Relaxed structures from a DFT study of one Ca atom on free-standing monolayer h-BN with a four-atom hole (one N and its three neighbours)

They can include metastable forms and reference structures, such as a clean host or a free molecule. Learned potentials proposed many of the starting structures, and made any amorphous part.

A slab (B33CaN35, net moment 2 μB), relaxed in r2SCAN+rVV10:
69
Lattice="14.9964 0 0 -7.4982 12.9873 0 0 0 14" pbc="T T F"
N 12.483 0.002 6.831
N 1.243 2.177 6.838
N -6.249 10.824 6.839
N 9.997 0.008 6.945
B 11.266 0.731 6.926
B 2.483 2.867 6.93
N 2.492 4.327 6.948
N 9.985 8.668 6.949
B 8.724 9.405 6.93
N 7.491 0.006 7.001
Ca 14.989 0.007 7.002
B 6.238 0.728 7.025
B 8.744 0.728 6.977
N 3.745 2.172 7.002
N 6.242 2.17 7.015
N 8.741 2.17 6.987
N 11.238 2.172 7
B -0.007 2.851 7.003
B 4.988 2.889 7.002
B 7.491 2.892 7.001
B 9.995 2.889 7.001
N -0.007 4.327 7.003
N 4.992 4.335 6.989
N 7.491 4.335 7.002
N 9.99 4.335 7.014
B -1.255 5.046 7.028
B 1.241 5.046 6.977
B 3.741 5.053 6.979
B 6.242 5.056 7.002
B 8.741 5.056 7.002
B 11.241 5.053 7.025
N -1.257 6.496 7.011
N 1.243 6.496 6.994
N 3.743 6.499 7.002
N 6.241 6.499 7.015
N 8.741 6.499 6.989
N 11.24 6.499 7.002
B -2.508 7.22 7.002
B -0.007 7.219 7.002
B 2.494 7.22 7.002
B 4.994 7.223 7.025
B 7.491 7.225 7.002
B 9.988 7.223 6.979
N -2.51 8.665 6.994
N -0.007 8.663 7.002
N 2.495 8.665 7.009
N 7.491 8.66 7.002
B -3.764 9.392 6.977
B -1.258 9.386 7.002
B 1.244 9.386 7.001
B 3.75 9.392 7.026
N -3.763 10.832 7.003
N -1.26 10.83 7.01
N 1.246 10.83 6.992
N 3.748 10.832 6.999
B -5.041 11.57 7.003
B -2.516 11.553 7.028
B -0.007 11.551 7.001
B 2.502 11.553 6.974
B 5.027 11.57 6.999
N 4.985 0.008 7.057
B 3.717 0.732 7.076
B 12.499 2.867 7.075
N 12.491 4.327 7.057
N 4.998 8.668 7.055
B 6.258 9.405 7.074
N 2.499 0.002 7.169
N -1.257 2.177 7.169
N 6.235 10.824 7.164

A slab (B33CaN35, net moment 2 μB), relaxed in r2SCAN+rVV10:
69
Lattice="14.9964 0 0 -7.4982 12.9873 0 0 0 14" pbc="T T F"
N -1.252 2.172 6.837
N 6.241 10.82 6.824
N -4.993 12.982 6.834
N 4.991 0.003 6.946
B 3.722 0.726 6.926
B 12.504 2.862 6.928
N 12.496 4.322 6.947
N 5.003 8.662 6.939
B 6.264 9.401 6.922
N 7.497 0 6.999
B 6.244 0.722 6.976
B 8.75 0.722 7.022
N 3.751 2.166 6.998
N 6.248 2.165 6.986
N 8.746 2.164 7.012
N 11.243 2.166 7.001
B -0.001 2.845 7.001
B 4.994 2.884 6.999
B 7.497 2.886 6.999
B 10 2.884 7
N -0.001 4.321 7
N 4.998 4.33 7.011
N 7.497 4.329 7
N 9.996 4.33 6.988
B -1.249 5.04 6.976
B 1.246 5.04 7.024
B 3.747 5.048 7.021
B 11.247 5.048 6.979
B 6.248 5.051 6.999
B 8.746 5.051 7.001
N -1.251 6.49 6.993
N 1.248 6.49 7.006
N 3.748 6.493 6.996
N 6.247 6.494 6.985
N 8.747 6.494 7.015
N 11.245 6.493 7.004
B -2.502 7.214 7.003
B -0.001 7.213 6.999
B 2.5 7.214 6.996
B 5 7.218 6.972
B 7.497 7.221 7
B 9.994 7.218 7.028
N -2.504 8.66 7.011
N -0.001 8.658 6.999
N 2.501 8.66 6.987
N 7.497 8.656 7.001
B -3.758 9.386 7.03
B -1.252 9.38 7.001
B 1.25 9.38 6.997
B 3.755 9.386 6.968
N -3.756 10.826 7.003
N -1.254 10.824 6.993
N 1.251 10.824 7.005
N 3.753 10.826 6.995
B -2.51 11.547 6.976
B -0.001 11.546 6.999
B 2.508 11.547 7.021
B -5.035 11.564 7.004
B 5.032 11.564 6.994
Ca 7.497 12.985 7.002
N 10.003 0.003 7.052
B 11.272 0.725 7.072
B 2.489 2.862 7.072
N 2.498 4.322 7.052
N 9.991 8.662 7.06
B 8.73 9.4 7.079
N 1.249 2.172 7.166
N -6.244 10.82 7.176
N 4.991 12.983 7.163

A slab (B33CaN35, net moment 2 μB), relaxed in r2SCAN+rVV10:
69
Lattice="14.9964 0 0 -7.4982 12.9873 0 0 0 14" pbc="T T F"
N 2.506 0.004 6.824
N 4.988 12.977 6.784
N 4.992 0.004 6.904
N 7.498 0 6.904
N 10.003 0.001 6.879
B 3.726 0.73 6.917
B 6.246 0.723 6.916
B 8.751 0.722 6.896
B 11.273 0.724 6.86
N 6.25 2.165 6.949
N 8.747 2.165 6.915
N 11.243 2.166 6.921
B 10.001 2.883 6.937
N -3.758 10.827 6.933
N -1.254 10.824 6.932
N 8.743 10.815 6.895
B -2.511 11.547 6.916
B -0.001 11.545 6.925
B 2.509 11.547 6.939
B -5.039 11.564 6.91
N 3.756 2.168 7.001
B 4.998 2.885 7.002
B 7.499 2.887 6.955
B 12.503 2.859 7.015
N 7.498 4.329 7.005
N 9.997 4.329 6.982
N 12.497 4.32 7.028
B 11.248 5.047 7.006
B 8.747 5.05 7.007
N -1.25 6.489 7.035
N 8.748 6.493 7.034
N 11.246 6.493 7.009
B -2.502 7.214 7.008
B -0.001 7.213 7.039
B 9.995 7.218 7.012
N -2.504 8.66 6.978
N -0.001 8.658 7.004
N 9.99 8.662 6.99
B -3.759 9.387 6.962
B -1.252 9.38 6.971
B 1.25 9.38 7.003
B 8.728 9.398 7.002
N 1.252 10.823 6.953
N 3.756 10.826 7.002
B 5.036 11.566 7.001
Ca 7.494 12.986 7.002
N 13.738 2.163 7.125
B -0.003 2.841 7.1
B 2.495 2.862 7.084
N 0 4.319 7.077
N 2.499 4.321 7.098
N 5 4.33 7.055
B -1.248 5.039 7.053
B 1.246 5.039 7.091
B 3.749 5.048 7.087
B 6.249 5.051 7.053
N 1.249 6.489 7.075
N 3.749 6.493 7.101
N 6.248 6.492 7.094
B 2.5 7.214 7.081
B 5.001 7.218 7.111
B 7.497 7.219 7.076
N 2.501 8.66 7.052
N 5.003 8.662 7.126
N 7.497 8.653 7.093
B 3.756 9.387 7.066
B 6.263 9.4 7.148
N 1.257 2.167 7.176
N 6.234 10.818 7.216
